Relaxed surfaces of LiAlPt2 (Fm-3m)

Miller indices refer to the conventional cell with roughly a = 6.0 Å. A slab's termination, or an adsorbate's site, needn't be the most stable one. Unless it was free, the lattice is the bulk crystal's, which may come from another functional.

A (110) slab (4 Al, 4 Li and 8 Pt atoms), relaxed in RPBE:
16
Lattice="4.2856 0 0 0 6.0607 0 0 0 20.6484" pbc="T T F"
Li 0 3.03 6.578
Al 0 0 7.118
Pt 2.143 1.458 7.206
Pt 2.143 4.603 7.206
Al 2.143 3.03 9.249
Li 2.143 0 9.275
Pt 0 1.539 9.254
Pt 0 4.522 9.254
Al 0 0 11.4
Pt 2.143 1.491 11.394
Li 0 3.03 11.373
Pt 2.143 4.57 11.394
Pt 0 1.573 13.442
Pt 0 4.488 13.442
Al 2.143 3.03 13.53
Li 2.143 0 14.071

A (110) slab with O added as an adsorbate (8 Al, 8 Li, 1 O and 16 Pt atoms), relaxed in RPBE with the first 16 atoms held:
33
Lattice="4.2856 6.0607 0 -4.2856 6.0607 0 0 0 20.6484" pbc="T T F"
Li 0 3.03 5.328
Li 0 9.091 5.328
Al 0 0 5.868
Al 0 6.061 5.868
Pt -2.143 4.603 5.956
Pt 2.143 4.603 5.956
Pt -2.143 7.519 5.956
Pt 2.143 7.519 5.956
Pt 0 1.539 8.004
Al -2.143 3.03 7.999
Al 2.143 3.03 7.999
Pt 0 4.522 8.004
Li -2.143 6.061 8.025
Li 2.143 6.061 8.025
Pt 0 7.6 8.004
Pt 0 10.582 8.004
Li -0.045 3.02 10.127
Pt -2.157 4.571 10.145
Al -0.053 6.065 10.142
Al 4.249 6.052 10.102
Pt 2.085 7.524 10.141
Li -0.042 9.114 10.12
Pt 2.091 4.554 10.154
Pt -2.189 7.593 10.187
Pt -0.099 1.488 12.156
Pt -0.2 4.489 12.177
Pt -0.071 7.683 12.179
Al 2.059 9.063 12.243
Pt 0.024 10.621 12.174
Al 2.129 3.058 12.414
Li -2.183 6.089 12.808
Li 2.013 5.983 13.153
O 1.419 4.256 13.52

A (110) slab with O added as an adsorbate (8 Al, 8 Li, 1 O and 16 Pt atoms), relaxed in RPBE with the first 16 atoms held:
33
Lattice="4.2856 6.0607 0 -4.2856 6.0607 0 0 0 20.6484" pbc="T T F"
Li 0 3.03 5.328
Li 0 9.091 5.328
Al 0 0 5.868
Al 0 6.061 5.868
Pt -2.143 4.603 5.956
Pt 2.143 4.603 5.956
Pt -2.143 7.519 5.956
Pt 2.143 7.519 5.956
Pt 0 1.539 8.004
Al -2.143 3.03 7.999
Al 2.143 3.03 7.999
Pt 0 4.522 8.004
Li -2.143 6.061 8.025
Li 2.143 6.061 8.025
Pt 0 7.6 8.004
Pt 0 10.582 8.004
Li -0.005 3.021 10.128
Pt -2.143 4.589 10.141
Al -4.285 6.059 10.124
Al -0.001 6.059 10.124
Pt -2.143 7.575 10.112
Li 0.005 9.082 10.128
Pt 2.143 4.542 10.156
Pt 2.143 7.539 10.188
Pt -0.033 1.523 12.184
Pt -0.025 4.5 12.17
Pt 0.033 7.584 12.184
Pt 0.025 10.56 12.17
Al 2.143 9.08 12.256
Al 2.143 3.147 12.371
Li 2.143 6.073 12.75
Li -2.143 5.963 13.191
O -2.143 7.761 13.371

A (110) slab (8 Al, 8 Li and 16 Pt atoms), relaxed in RPBE with the first 16 atoms held:
32
Lattice="4.2856 6.0607 0 -4.2856 6.0607 0 0 0 20.6484" pbc="T T F"
Li 0 3.03 5.328
Li 0 9.091 5.328
Al 0 0 5.868
Al 0 6.061 5.868
Pt -2.143 4.603 5.956
Pt 2.143 4.603 5.956
Pt -2.143 7.519 5.956
Pt 2.143 7.519 5.956
Pt 0 1.539 8.004
Al -2.143 3.03 7.999
Al 2.143 3.03 7.999
Pt 0 4.522 8.004
Li -2.143 6.061 8.025
Li 2.143 6.061 8.025
Pt 0 7.6 8.004
Pt 0 10.582 8.004
Li 0.002 3.028 10.12
Pt 2.144 4.568 10.148
Al -4.285 6.059 10.15
Pt 2.144 7.551 10.148
Li 0.001 9.093 10.121
Pt -2.141 4.569 10.152
Al 0.002 6.06 10.151
Pt -2.141 7.552 10.151
Pt -0.002 1.567 12.194
Pt 0.004 4.477 12.193
Pt 0.004 7.639 12.192
Pt -0.002 10.549 12.197
Al -2.143 3.03 12.292
Al -2.141 9.087 12.291
Li -2.137 6.056 12.821
Li 2.137 6.055 12.856

A (110) slab with CO added as an adsorbate (8 Al, 1 C, 8 Li, 1 O and 16 Pt atoms), relaxed in RPBE with the first 16 atoms held:
34
Lattice="4.2856 6.0607 0 -4.2856 6.0607 0 0 0 20.6484" pbc="T T F"
Li 0 3.03 5.328
Li 0 9.091 5.328
Al 0 0 5.868
Al 0 6.061 5.868
Pt -2.143 4.603 5.956
Pt 2.143 4.603 5.956
Pt -2.143 7.519 5.956
Pt 2.143 7.519 5.956
Pt 0 1.539 8.004
Al -2.143 3.03 7.999
Al 2.143 3.03 7.999
Pt 0 4.522 8.004
Li -2.143 6.061 8.025
Li 2.143 6.061 8.025
Pt 0 7.6 8.004
Pt 0 10.582 8.004
Li 0 3.053 10.104
Al 0 6.061 10.118
Li 0 9.068 10.104
Al 0 0 10.177
Pt -2.127 4.57 10.153
Pt 2.127 4.57 10.153
Pt -2.127 7.552 10.153
Pt 2.127 7.552 10.153
Pt 0 1.7 12.16
Pt 0 10.422 12.16
Al -2.143 3.03 12.289
Al 2.143 3.03 12.289
Pt 0 4.616 12.328
Pt 0 7.506 12.328
Li -2.319 6.061 12.758
Li 2.319 6.061 12.758
C 0 6.061 13.806
O 0 6.061 14.994

A (110) slab with CO added as an adsorbate (8 Al, 1 C, 8 Li, 1 O and 16 Pt atoms), relaxed in RPBE with the first 16 atoms held:
34
Lattice="4.2856 6.0607 0 -4.2856 6.0607 0 0 0 20.6484" pbc="T T F"
Li 0 3.03 5.328
Li 0 9.091 5.328
Al 0 0 5.868
Al 0 6.061 5.868
Pt -2.143 4.603 5.956
Pt 2.143 4.603 5.956
Pt -2.143 7.519 5.956
Pt 2.143 7.519 5.956
Pt 0 1.539 8.004
Al -2.143 3.03 7.999
Al 2.143 3.03 7.999
Pt 0 4.522 8.004
Li -2.143 6.061 8.025
Li 2.143 6.061 8.025
Pt 0 7.6 8.004
Pt 0 10.582 8.004
Al 0 0.02 10.142
Li 0 3.041 10.108
Al 0 6.042 10.136
Pt -2.142 7.545 10.132
Pt 2.142 7.546 10.133
Li 0 9.098 10.134
Pt -2.201 4.569 10.179
Pt 2.201 4.569 10.177
Pt 0 1.598 12.188
Al 2.124 3.006 12.25
Pt 0.001 4.474 12.173
Pt -0.001 7.63 12.165
Al -2.124 3.005 12.252
Pt -0.002 10.607 12.411
Li -2.09 6.082 12.736
Li 2.09 6.081 12.735
C 0.013 11.01 14.254
O 0.02 11.191 15.403
